Relaxed surfaces of AlTaN2 (P63/mmc)

Miller indices refer to the conventional cell with roughly a = 2.9 Å, c = 10.3 Å. A slab's termination, or an adsorbate's site, needn't be the most stable one. Unless it was free, the lattice is the bulk crystal's, which may come from another functional.

A (10-10) slab (10 Al, 20 N and 10 Ta atoms), relaxed in r2SCAN:
40
Lattice="2.9092 0 0 0 10.2759 0 0 0 28.3369" pbc="T T F"
Ta 1.455 7.707 7.576
N 0 6.262 8.332
N 0 9.152 8.332
Al 1.455 5.219 9.213
Al 1.455 10.195 9.213
N 0 1.117 9.937
N 0 4.021 9.937
Ta 0 7.707 10.022
Ta 1.455 2.569 10.702
N 1.455 6.275 10.873
N 1.455 9.139 10.873
Al 0 0.013 11.646
Al 0 5.125 11.646
N 1.455 1.154 12.441
N 1.455 3.984 12.441
Ta 1.455 7.707 12.538
Ta 0 2.569 13.275
N 0 6.26 13.363
N 0 9.154 13.363
Al 1.455 0 14.168
Al 1.455 5.138 14.168
N 0 1.122 14.974
N 0 4.016 14.974
Ta 0 7.707 15.062
Ta 1.455 2.569 15.799
N 1.455 6.292 15.896
N 1.455 9.122 15.896
Al 0 5.151 16.691
Al 0 10.263 16.691
N 1.455 1.137 17.463
N 1.455 4.001 17.463
Ta 1.455 7.707 17.635
Ta 0 2.569 18.315
N 0 6.255 18.4
N 0 9.159 18.4
Al 1.455 0.081 19.124
Al 1.455 5.057 19.124
N 0 1.124 20.005
N 0 4.014 20.005
Ta 1.455 2.569 20.76

A (10-11) slab (20 Al, 40 N and 20 Ta atoms), relaxed in r2SCAN:
80
Lattice="5.8183 0 0 1.4546 10.5803 0 0 0 27.1347" pbc="T T F"
Al 1.455 10.579 7.665
Ta 2.969 7.83 7.754
Ta 5.759 7.83 7.754
N 1.454 6.277 8.111
N 4.365 6.274 8.149
N 1.376 0.926 8.583
N 4.443 0.926 8.583
Al 2.898 5.014 8.78
Al 5.83 5.013 8.776
N 4.364 8.974 8.819
N 1.455 9.035 8.898
N 1.462 3.725 9.195
N 4.356 3.729 9.186
Ta 2.91 2.061 9.529
Ta 5.818 2.118 9.631
Al 2.946 10.024 9.842
Al 5.782 10.024 9.842
Ta 1.454 7.299 10.122
Ta 4.364 7.262 10.171
N 2.908 5.709 10.622
N 5.82 5.705 10.62
N 2.909 0.319 10.937
N 5.819 0.326 10.982
Al 1.462 4.363 11.121
Al 4.356 4.356 11.117
N 2.914 8.479 11.276
N 5.814 8.478 11.276
N 2.91 3.088 11.621
N 5.818 3.093 11.645
Ta 1.458 1.508 12.097
Ta 4.36 1.508 12.097
Al 1.456 9.399 12.328
Al 4.363 9.387 12.343
Ta 2.908 6.68 12.589
Ta 5.82 6.678 12.587
N 1.455 5.079 13.038
N 4.364 5.08 13.038
N 2.912 10.281 13.407
N 5.815 10.284 13.404
Al 2.91 3.79 13.567
Al 5.817 3.79 13.568
N 1.452 7.88 13.728
N 4.367 7.877 13.731
N 1.455 2.501 14.097
N 4.364 2.501 14.096
Ta 2.908 0.903 14.548
Ta 5.82 0.9 14.546
Al 2.908 8.762 14.807
Al 5.819 8.774 14.792
Ta 1.451 6.073 15.037
Ta 4.367 6.073 15.038
N 2.91 4.488 15.49
N 5.818 4.493 15.514
N 1.45 9.682 15.859
N 4.368 9.683 15.859
Al 1.447 3.218 16.014
Al 4.372 3.224 16.018
N 2.909 7.254 16.152
N 5.818 7.261 16.197
N 2.907 1.876 16.515
N 5.82 1.872 16.512
Ta 1.455 0.282 17.013
Ta 4.363 0.319 16.964
Al 1.418 8.137 17.293
Al 4.4 8.137 17.293
Ta 2.909 5.463 17.503
Ta 5.818 5.519 17.606
N 1.447 3.855 17.939
N 4.371 3.852 17.949
N 2.909 9.126 18.236
N 5.818 9.187 18.316
Al 2.897 2.568 18.359
Al 5.829 2.567 18.354
N 1.533 6.654 18.551
N 4.285 6.655 18.552
N 1.455 1.303 19.024
N 4.363 1.306 18.986
Ta 4.423 10.33 19.381
Ta 7.213 10.331 19.381
Al 2.909 7.582 19.469

A (20-21) slab (18 Al, 36 N and 18 Ta atoms), relaxed in r2SCAN with the first 29 atoms held:
72
Lattice="2.9092 0 0 1.4546 20.7057 0 0 0 27.6119" pbc="T T F"
N 1.455 0.406 11.651
Al 2.909 9.586 11.93
N 1.455 15.909 11.859
N 1.455 3.264 12.001
N 1.455 18.767 12.21
Ta 1.455 6.934 12.451
Al 2.909 14.686 12.556
Ta 2.909 1.732 12.66
N 1.455 10.605 12.901
N 2.909 5.403 13.11
Al 2.909 19.786 13.181
N 1.455 13.463 13.252
N 2.909 8.261 13.46
Ta 1.455 17.134 13.702
Al 1.455 4.18 13.806
Ta 2.909 11.932 13.91
N 2.909 0.099 14.152
Al 1.455 9.28 14.431
N 2.909 15.603 14.36
N 2.909 2.957 14.502
N 2.909 18.461 14.71
Ta 2.909 6.628 14.952
Al 1.455 14.38 15.056
Ta 1.455 1.426 15.16
N 2.909 10.299 15.402
N 1.455 5.097 15.61
Al 1.455 19.48 15.681
N 2.909 13.157 15.752
N 1.455 7.955 15.961
Ta 1.455 7.523 7.561
N 2.909 5.993 8.124
Al 2.909 20.247 8.308
N 2.909 8.878 8.473
Ta 1.455 17.726 8.74
Al 1.455 4.839 8.901
N 2.909 0.677 9.161
N 2.909 16.183 9.344
N 2.909 3.569 9.491
Al 1.455 9.808 9.502
N 2.909 19.024 9.809
Ta 2.909 7.231 9.974
Ta 1.455 2.034 10.098
Al 1.455 15.044 10.114
N 2.909 10.9 10.384
N 1.455 5.71 10.643
N 2.909 13.773 10.735
Al 1.455 20.093 10.705
N 1.455 8.551 10.987
Ta 2.909 17.429 11.198
Al 2.909 4.474 11.32
Ta 1.455 12.244 11.341
Al 2.909 3.925 16.322
Ta 2.909 16.823 16.264
Ta 1.455 11.619 16.392
N 2.909 20.508 16.617
N 1.455 15.298 16.871
N 1.455 2.613 16.966
Al 2.909 8.923 17.123
N 1.455 18.16 17.219
Al 2.909 14.029 17.474
Ta 2.909 1.117 17.635
Ta 1.455 6.37 17.579
N 1.455 10.102 17.918
N 2.909 4.721 18.144
Al 2.909 19.249 18.107
N 2.909 7.468 18.323
N 1.455 12.893 18.252
Al 1.455 3.528 18.716
Ta 2.909 11.381 18.813
N 1.455 20.166 19.135
N 2.909 2.308 19.493
Ta 1.455 0.806 20.048
